Relaxed surfaces of LaBi5O9 (Cm)

Miller indices refer to the conventional cell with roughly a = 18.8 Å, b = 4.0 Å, c = 7.0 Å, beta = 98.6°. A slab's termination, or an adsorbate's site, needn't be the most stable one. Unless it was free, the lattice is the bulk crystal's, which may come from another functional.

A (11-3) slab (25 Bi, 5 La and 45 O atoms), relaxed in r2SCAN+rVV10 with the first 15 atoms held:
75
Lattice="9.4466 0 0 3.4265 13.2794 0 0 0 23.8521" pbc="T T F"
Bi 7.402 5.338 11.774
O 9.462 4.741 11.914
O 3.028 8.681 11.949
Bi 8.943 0.111 11.996
O 6.786 0.641 12.009
O 1.256 2.002 12.041
O 4.117 5.999 12.042
La 11.008 6.667 11.989
O 8.456 7.309 11.979
Bi 5.052 8.165 11.968
O 11.141 11.334 12.008
Bi 9.027 11.843 12.039
O 5.957 12.623 12.015
Bi 3.244 1.484 12.078
O 7.395 9.884 12.057
O 6.869 0.86 7.825
Bi 9.27 12.295 7.782
O 1.101 2.068 7.861
O 8.579 7.418 7.863
Bi 3.137 1.653 8.023
Bi 7.494 5.442 8.005
Bi 4.902 8.231 8.014
Bi 10.745 6.683 8.139
O 9.502 4.946 8.241
O 2.981 8.83 8.247
La 9.355 0.038 8.261
O 5.013 3.258 8.34
O 4.497 6.239 8.252
O 11.081 11.472 8.286
O 5.767 12.968 8.613
Bi 6.392 2.035 9.584
O 7.519 3.854 9.668
O 8.487 12.361 9.679
Bi 4.262 4.818 9.823
O 2.205 5.33 9.762
O 7.024 6.546 9.804
O 10.266 7.738 9.942
Bi 8.188 8.341 9.908
O 8.682 1.264 9.981
O 3.008 2.443 9.97
La 10.052 3.315 9.97
O 5.317 8.924 9.954
Bi 11.777 10.097 9.954
O 3.871 11.602 10.002
Bi 6.076 11.496 10.145
Bi 8.123 8.695 13.757
O 8.576 1.52 13.886
Bi 6.396 1.683 13.925
O 7.011 4.693 13.933
O 10.212 7.95 13.946
O 3.782 12.029 13.866
La 11.758 10.007 14.049
O 8.531 13.123 13.968
O 3.084 2.345 14.076
Bi 10.113 3.358 14.101
O 9.287 10.56 14.079
Bi 5.834 11.604 14.14
Bi 4.171 4.835 14.242
O 2.094 5.486 14.152
O 4.95 9.442 14.247
O 5.2 6.525 15.168
O 9.318 4.756 15.624
Bi 10.466 6.679 15.718
La 9.284 0.129 15.769
O 6.769 0.767 15.837
O 8.207 7.184 15.774
O 2.829 8.355 15.796
O 11.245 11.517 15.841
Bi 9.237 12.094 15.777
Bi 7.28 5.321 15.906
O 5.545 12.767 15.873
O 1.089 2.212 16.008
Bi 4.827 8.353 16.057
Bi 3.157 1.984 16.161
O 3.756 3.998 16.199

A (11-3) slab (25 Bi, 5 La and 45 O atoms), relaxed in r2SCAN+rVV10 with the first 44 atoms held:
75
Lattice="9.4466 0 0 3.4265 13.2794 0 0 0 23.8521" pbc="T T F"
Bi 3.157 1.984 6.441
O 3.756 3.998 6.404
Bi 4.827 8.353 6.545
O 1.089 2.212 6.594
Bi 7.28 5.321 6.696
O 5.545 12.767 6.729
La 9.284 0.129 6.833
O 6.769 0.767 6.765
O 8.207 7.184 6.828
O 2.829 8.355 6.806
O 11.245 11.517 6.761
Bi 9.237 12.094 6.826
Bi 10.466 6.679 6.884
O 9.318 4.756 6.978
O 5.2 6.525 7.434
Bi 4.171 4.835 8.36
O 4.95 9.442 8.355
O 3.084 2.345 8.526
Bi 10.113 3.358 8.501
O 2.094 5.486 8.45
O 9.287 10.56 8.523
Bi 5.834 11.604 8.462
La 11.758 10.007 8.553
O 8.531 13.123 8.634
O 8.576 1.52 8.716
Bi 6.396 1.683 8.677
O 7.011 4.693 8.669
O 10.212 7.95 8.656
O 3.782 12.029 8.736
Bi 8.123 8.695 8.845
Bi 3.244 1.484 10.524
O 7.395 9.884 10.546
Bi 8.943 0.111 10.606
O 6.786 0.641 10.593
O 1.256 2.002 10.562
O 4.117 5.999 10.56
La 11.008 6.667 10.613
O 8.456 7.309 10.623
Bi 5.052 8.165 10.634
O 11.141 11.334 10.594
Bi 9.027 11.843 10.563
O 5.957 12.623 10.587
O 9.462 4.741 10.688
O 3.028 8.681 10.653
Bi 7.472 5.301 10.76
Bi 6.081 11.475 12.451
O 8.7 1.229 12.625
O 3.008 2.396 12.634
Bi 11.757 10.089 12.648
O 3.871 11.569 12.601
La 10.065 3.289 12.656
O 10.263 7.705 12.661
Bi 8.182 8.306 12.715
O 5.351 8.894 12.656
Bi 4.277 4.814 12.768
O 2.217 5.304 12.835
O 7.054 6.495 12.79
O 8.504 12.3 12.931
Bi 6.396 2.018 13.032
O 7.55 3.802 12.969
O 5.778 12.931 13.999
La 9.366 0.008 14.346
O 5.004 3.244 14.257
O 4.513 6.224 14.344
O 2.98 8.804 14.324
O 11.097 11.446 14.347
O 9.516 4.925 14.369
Bi 10.749 6.663 14.467
Bi 3.15 1.623 14.582
Bi 7.5 5.406 14.593
Bi 4.901 8.218 14.591
O 1.114 2.041 14.749
O 8.589 7.396 14.75
O 6.873 0.835 14.783
Bi 9.279 12.267 14.834

A (11-3) slab with CO added as an adsorbate (25 Bi, 1 C, 5 La and 46 O atoms), relaxed in r2SCAN+rVV10 with the first 44 atoms held:
77
Lattice="9.4466 0 0 3.4265 13.2794 0 0 0 23.8521" pbc="T T F"
Bi 3.157 1.984 6.441
O 3.756 3.998 6.404
Bi 4.827 8.353 6.545
O 1.089 2.212 6.594
Bi 7.28 5.321 6.696
O 5.545 12.767 6.729
La 9.284 0.129 6.833
O 6.769 0.767 6.765
O 8.207 7.184 6.828
O 2.829 8.355 6.806
O 11.245 11.517 6.761
Bi 9.237 12.094 6.826
Bi 10.466 6.679 6.884
O 9.318 4.756 6.978
O 5.2 6.525 7.434
Bi 4.171 4.835 8.36
O 4.95 9.442 8.355
O 3.084 2.345 8.526
Bi 10.113 3.358 8.501
O 2.094 5.486 8.45
O 9.287 10.56 8.523
Bi 5.834 11.604 8.462
La 11.758 10.007 8.553
O 8.531 13.123 8.634
O 8.576 1.52 8.716
Bi 6.396 1.683 8.677
O 7.011 4.693 8.669
O 10.212 7.95 8.656
O 3.782 12.029 8.736
Bi 8.123 8.695 8.845
Bi 3.244 1.484 10.524
O 7.395 9.884 10.546
Bi 8.943 0.111 10.606
O 6.786 0.641 10.593
O 1.256 2.002 10.562
O 4.117 5.999 10.56
La 11.008 6.667 10.613
O 8.456 7.309 10.623
Bi 5.052 8.165 10.634
O 11.141 11.334 10.594
Bi 9.027 11.843 10.563
O 5.957 12.623 10.587
O 9.462 4.741 10.688
O 3.028 8.681 10.653
Bi 7.469 5.287 10.755
Bi 6.092 11.469 12.441
O 3.03 2.391 12.61
La 10.077 3.259 12.644
Bi 11.779 10.114 12.64
O 3.888 11.591 12.573
O 8.713 1.191 12.676
Bi 4.27 4.835 12.749
O 10.255 7.71 12.67
Bi 8.16 8.281 12.707
O 5.306 8.903 12.656
O 7.525 3.773 12.818
O 2.193 5.289 12.812
O 6.992 6.483 12.772
O 8.366 12.558 12.858
Bi 6.472 1.957 13.047
O 10.989 11.659 14.107
O 5.795 12.852 14.08
O 5.085 3.225 14.189
O 9.481 4.888 14.33
O 4.414 6.261 14.323
Bi 10.725 6.623 14.449
O 2.975 8.93 14.417
La 3.419 13.247 14.398
Bi 3.198 1.581 14.55
Bi 7.467 5.373 14.555
Bi 4.874 8.24 14.607
O 1.162 2.013 14.711
O 8.547 7.333 14.728
Bi 9 11.81 14.698
O 7.198 1.205 15.135
C 6.288 0.529 15.801
O 5.965 0.705 16.949

A (11-3) slab with CO added as an adsorbate (25 Bi, 1 C, 5 La and 46 O atoms), relaxed in r2SCAN+rVV10 with the first 44 atoms held:
77
Lattice="9.4466 0 0 3.4265 13.2794 0 0 0 23.8521" pbc="T T F"
Bi 3.157 1.984 6.441
O 3.756 3.998 6.404
Bi 4.827 8.353 6.545
O 1.089 2.212 6.594
Bi 7.28 5.321 6.696
O 5.545 12.767 6.729
La 9.284 0.129 6.833
O 6.769 0.767 6.765
O 8.207 7.184 6.828
O 2.829 8.355 6.806
O 11.245 11.517 6.761
Bi 9.237 12.094 6.826
Bi 10.466 6.679 6.884
O 9.318 4.756 6.978
O 5.2 6.525 7.434
Bi 4.171 4.835 8.36
O 4.95 9.442 8.355
O 3.084 2.345 8.526
Bi 10.113 3.358 8.501
O 2.094 5.486 8.45
O 9.287 10.56 8.523
Bi 5.834 11.604 8.462
La 11.758 10.007 8.553
O 8.531 13.123 8.634
O 8.576 1.52 8.716
Bi 6.396 1.683 8.677
O 7.011 4.693 8.669
O 10.212 7.95 8.656
O 3.782 12.029 8.736
Bi 8.123 8.695 8.845
Bi 3.244 1.484 10.524
O 7.395 9.884 10.546
Bi 8.943 0.111 10.606
O 6.786 0.641 10.593
O 1.256 2.002 10.562
O 4.117 5.999 10.56
La 11.008 6.667 10.613
O 8.456 7.309 10.623
Bi 5.052 8.165 10.634
O 11.141 11.334 10.594
Bi 9.027 11.843 10.563
O 5.957 12.623 10.587
O 9.462 4.741 10.688
O 3.028 8.681 10.653
Bi 7.461 5.308 10.76
O 3.855 11.782 12.409
O 3.12 2.78 12.541
Bi 11.955 10.167 12.483
Bi 6.06 11.635 12.505
O 8.624 1.364 12.588
La 10.081 3.324 12.633
O 10.294 7.897 12.615
Bi 8.191 8.383 12.641
O 4.936 9.02 12.629
Bi 4.218 4.979 12.821
O 2.096 5.412 12.767
O 6.822 6.664 12.771
O 7.582 3.958 12.891
O 8.268 12.741 12.874
Bi 6.432 2.115 12.975
O 2.144 0.183 13.378
O 10.893 11.651 13.762
O 5.093 3.426 14.262
O 3.947 6.623 14.289
La 9.343 0.095 14.352
Bi 3.194 1.753 14.421
O 9.526 4.976 14.416
Bi 10.756 6.711 14.403
Bi 7.497 5.461 14.539
Bi 5.241 8.219 14.55
O 8.554 7.422 14.613
O 6.848 0.922 14.747
O 1.182 2.184 14.748
Bi 9.222 12.376 14.666
O 3.569 9.65 15.064
O 5.437 10.798 15.102
C 4.172 10.826 15.21

A (11-3) slab with CO added as an adsorbate (25 Bi, 1 C, 5 La and 46 O atoms), relaxed in r2SCAN+rVV10 with the first 44 atoms held:
77
Lattice="9.4466 0 0 3.4265 13.2794 0 0 0 23.8521" pbc="T T F"
Bi 3.157 1.984 6.441
O 3.756 3.998 6.404
Bi 4.827 8.353 6.545
O 1.089 2.212 6.594
Bi 7.28 5.321 6.696
O 5.545 12.767 6.729
La 9.284 0.129 6.833
O 6.769 0.767 6.765
O 8.207 7.184 6.828
O 2.829 8.355 6.806
O 11.245 11.517 6.761
Bi 9.237 12.094 6.826
Bi 10.466 6.679 6.884
O 9.318 4.756 6.978
O 5.2 6.525 7.434
Bi 4.171 4.835 8.36
O 4.95 9.442 8.355
O 3.084 2.345 8.526
Bi 10.113 3.358 8.501
O 2.094 5.486 8.45
O 9.287 10.56 8.523
Bi 5.834 11.604 8.462
La 11.758 10.007 8.553
O 8.531 13.123 8.634
O 8.576 1.52 8.716
Bi 6.396 1.683 8.677
O 7.011 4.693 8.669
O 10.212 7.95 8.656
O 3.782 12.029 8.736
Bi 8.123 8.695 8.845
Bi 3.244 1.484 10.524
O 7.395 9.884 10.546
Bi 8.943 0.111 10.606
O 6.786 0.641 10.593
O 1.256 2.002 10.562
O 4.117 5.999 10.56
La 11.008 6.667 10.613
O 8.456 7.309 10.623
Bi 5.052 8.165 10.634
O 11.141 11.334 10.594
Bi 9.027 11.843 10.563
O 5.957 12.623 10.587
O 9.462 4.741 10.688
O 3.028 8.681 10.653
Bi 7.473 5.301 10.762
Bi 6.08 11.472 12.448
O 8.696 1.229 12.631
O 3.014 2.406 12.624
Bi 11.75 10.089 12.645
O 3.877 11.55 12.593
La 10.066 3.291 12.653
O 10.261 7.699 12.663
Bi 8.181 8.303 12.718
O 5.363 8.885 12.658
Bi 4.281 4.818 12.773
O 2.219 5.306 12.839
O 7.059 6.489 12.791
O 8.513 12.319 12.928
Bi 6.404 2.016 13.013
O 7.552 3.802 12.97
O 5.775 12.941 13.985
O 4.998 3.242 14.254
O 2.979 8.8 14.313
O 11.103 11.46 14.34
La 9.381 0.002 14.358
O 9.518 4.918 14.382
O 4.516 6.226 14.353
Bi 10.753 6.658 14.468
Bi 3.171 1.632 14.571
Bi 7.502 5.408 14.6
Bi 4.899 8.221 14.593
O 1.135 2.067 14.741
O 6.861 0.855 14.778
O 8.586 7.393 14.753
Bi 9.284 12.277 14.831
C 8.823 1.648 16.811
O 8.548 2.642 17.264

A (11-3) slab with CO added as an adsorbate (25 Bi, 1 C, 5 La and 46 O atoms), relaxed in r2SCAN+rVV10 with the first 31 atoms held:
77
Lattice="9.4466 0 0 3.4265 13.2794 0 0 0 23.8521" pbc="T T F"
Bi 9.27 12.295 6.531
O 6.869 0.86 6.575
O 1.101 2.068 6.611
O 8.579 7.418 6.613
Bi 3.137 1.653 6.773
Bi 7.494 5.442 6.755
Bi 4.902 8.231 6.764
Bi 10.745 6.683 6.889
La 9.355 0.038 7.011
O 9.502 4.946 6.991
O 4.497 6.239 7.002
O 2.981 8.83 6.997
O 11.081 11.472 7.036
O 5.013 3.258 7.09
O 5.767 12.968 7.363
Bi 6.392 2.035 8.334
O 7.519 3.854 8.418
O 8.487 12.361 8.429
O 2.205 5.33 8.512
Bi 4.262 4.818 8.573
O 7.024 6.546 8.554
O 8.682 1.264 8.731
O 3.008 2.443 8.72
La 10.052 3.315 8.72
O 10.266 7.738 8.692
Bi 8.188 8.341 8.658
O 5.317 8.924 8.704
Bi 11.777 10.097 8.704
O 3.871 11.602 8.752
Bi 6.076 11.496 8.895
Bi 7.402 5.338 10.524
O 4.076 6.367 10.505
O 8.658 9.938 10.509
O 9.441 4.852 10.571
O 5.957 12.737 10.62
Bi 3.241 1.505 10.747
La 11.039 6.702 10.714
O 11.137 11.591 10.746
Bi 8.973 0.284 10.824
O 1.272 2.102 10.788
O 8.179 7.347 10.752
Bi 4.955 8.21 10.751
O 3.031 8.953 10.772
Bi 9.1 12.037 10.944
O 6.889 0.962 11.095
Bi 8.245 8.889 12.385
O 10.228 8.136 12.604
O 6.904 4.832 12.735
O 3.847 12.245 12.69
O 3.115 2.485 12.762
La 11.783 10.244 12.84
O 8.727 1.734 12.871
Bi 10.222 3.402 12.932
Bi 4.268 4.941 12.945
O 2.184 5.709 12.911
Bi 6.508 1.919 12.98
O 9.341 10.914 12.977
Bi 5.868 11.751 12.984
O 5.031 0.242 13.163
O 4.97 9.742 13.289
O 5.173 6.744 13.775
O 8.224 7.39 14.295
O 9.308 4.891 14.36
Bi 10.486 6.851 14.401
O 2.776 8.497 14.523
Bi 7.304 5.543 14.64
La 9.388 0.283 14.69
O 11.37 11.659 14.718
Bi 9.333 12.285 14.734
O 5.685 12.834 14.729
O 6.986 0.906 14.844
Bi 3.388 1.98 14.787
O 1.316 2.351 14.809
O 4.178 4.012 14.812
Bi 4.76 8.436 14.903
C 11.683 12.888 17.385
O 10.904 12.497 18.099

A (11-3) slab with CO added as an adsorbate (25 Bi, 1 C, 5 La and 46 O atoms), relaxed in r2SCAN+rVV10 with the first 44 atoms held:
77
Lattice="9.4466 0 0 3.4265 13.2794 0 0 0 23.8521" pbc="T T F"
Bi 3.157 1.984 6.441
O 3.756 3.998 6.404
Bi 4.827 8.353 6.545
O 1.089 2.212 6.594
Bi 7.28 5.321 6.696
O 5.545 12.767 6.729
La 9.284 0.129 6.833
O 6.769 0.767 6.765
O 8.207 7.184 6.828
O 2.829 8.355 6.806
O 11.245 11.517 6.761
Bi 9.237 12.094 6.826
Bi 10.466 6.679 6.884
O 9.318 4.756 6.978
O 5.2 6.525 7.434
Bi 4.171 4.835 8.36
O 4.95 9.442 8.355
O 3.084 2.345 8.526
Bi 10.113 3.358 8.501
O 2.094 5.486 8.45
O 9.287 10.56 8.523
Bi 5.834 11.604 8.462
La 11.758 10.007 8.553
O 8.531 13.123 8.634
O 8.576 1.52 8.716
Bi 6.396 1.683 8.677
O 7.011 4.693 8.669
O 10.212 7.95 8.656
O 3.782 12.029 8.736
Bi 8.123 8.695 8.845
Bi 3.244 1.484 10.524
O 7.395 9.884 10.546
Bi 8.943 0.111 10.606
O 6.786 0.641 10.593
O 1.256 2.002 10.562
O 4.117 5.999 10.56
La 11.008 6.667 10.613
O 8.456 7.309 10.623
Bi 5.052 8.165 10.634
O 11.141 11.334 10.594
Bi 9.027 11.843 10.563
O 5.957 12.623 10.587
O 9.462 4.741 10.688
O 3.028 8.681 10.653
Bi 7.478 5.326 10.761
Bi 5.668 10.959 12.059
O 8.688 1.367 12.528
Bi 11.718 10.058 12.461
O 3.231 2.782 12.567
La 10.181 3.251 12.594
Bi 4.346 5.291 12.638
O 5.8 7.088 12.588
O 10.373 8.079 12.566
Bi 8.234 8.433 12.564
O 3.723 11.95 12.565
O 2.116 5.464 12.659
O 7.622 4.082 12.765
O 9.236 10.711 12.804
Bi 6.752 1.863 13.089
O 4.232 9.219 13.165
O 4.128 0.06 13.437
O 8.567 6.66 13.847
O 10.341 13.141 14.032
O 1.482 1.417 14.33
Bi 10.71 6.558 14.331
Bi 3.463 1.801 14.385
O 3.862 6.412 14.445
Bi 8.75 11.879 14.415
La 12.68 13.11 14.497
Bi 5.088 8.073 14.604
O 9.907 4.513 14.735
Bi 7.82 4.629 14.811
O 7.648 2.453 14.91
O 11.565 10.771 14.988
C 3.216 10.296 15.521
O 4.182 11.111 15.725
O 3.299 9.037 15.774

A (11-3) slab (25 Bi, 5 La and 45 O atoms), relaxed in r2SCAN+rVV10 with the first 31 atoms held:
75
Lattice="9.4466 0 0 3.4265 13.2794 0 0 0 23.8521" pbc="T T F"
Bi 9.27 12.295 6.531
O 6.869 0.86 6.575
O 1.101 2.068 6.611
O 8.579 7.418 6.613
Bi 3.137 1.653 6.773
Bi 7.494 5.442 6.755
Bi 4.902 8.231 6.764
Bi 10.745 6.683 6.889
La 9.355 0.038 7.011
O 9.502 4.946 6.991
O 4.497 6.239 7.002
O 2.981 8.83 6.997
O 11.081 11.472 7.036
O 5.013 3.258 7.09
O 5.767 12.968 7.363
Bi 6.392 2.035 8.334
O 7.519 3.854 8.418
O 8.487 12.361 8.429
O 2.205 5.33 8.512
Bi 4.262 4.818 8.573
O 7.024 6.546 8.554
O 8.682 1.264 8.731
O 3.008 2.443 8.72
La 10.052 3.315 8.72
O 10.266 7.738 8.692
Bi 8.188 8.341 8.658
O 5.317 8.924 8.704
Bi 11.777 10.097 8.704
O 3.871 11.602 8.752
Bi 6.076 11.496 8.895
Bi 7.402 5.338 10.524
O 4.076 6.366 10.506
O 8.655 9.938 10.511
O 9.441 4.851 10.572
O 5.958 12.737 10.62
Bi 3.239 1.504 10.747
La 11.039 6.702 10.713
Bi 4.956 8.209 10.75
O 11.138 11.59 10.749
Bi 8.973 0.285 10.822
O 1.27 2.103 10.787
O 8.179 7.347 10.752
O 3.032 8.951 10.769
Bi 9.099 12.036 10.948
O 6.888 0.96 11.094
Bi 8.246 8.891 12.386
O 10.228 8.135 12.603
O 6.91 4.841 12.736
O 3.85 12.255 12.694
O 3.105 2.475 12.766
La 11.782 10.246 12.835
O 8.729 1.727 12.868
Bi 10.222 3.402 12.933
Bi 4.269 4.938 12.941
O 2.185 5.706 12.911
Bi 6.503 1.917 12.979
O 9.338 10.913 12.981
Bi 5.871 11.758 12.998
O 5.033 0.241 13.171
O 4.975 9.748 13.289
O 5.169 6.74 13.776
O 8.226 7.392 14.302
O 9.312 4.892 14.365
Bi 10.487 6.851 14.4
O 2.778 8.497 14.514
Bi 7.307 5.546 14.643
La 9.376 0.281 14.68
O 11.38 11.665 14.705
Bi 9.348 12.288 14.745
O 5.672 12.83 14.748
O 6.992 0.914 14.84
Bi 3.383 1.98 14.792
O 1.309 2.349 14.812
O 4.175 4.009 14.808
Bi 4.759 8.437 14.9
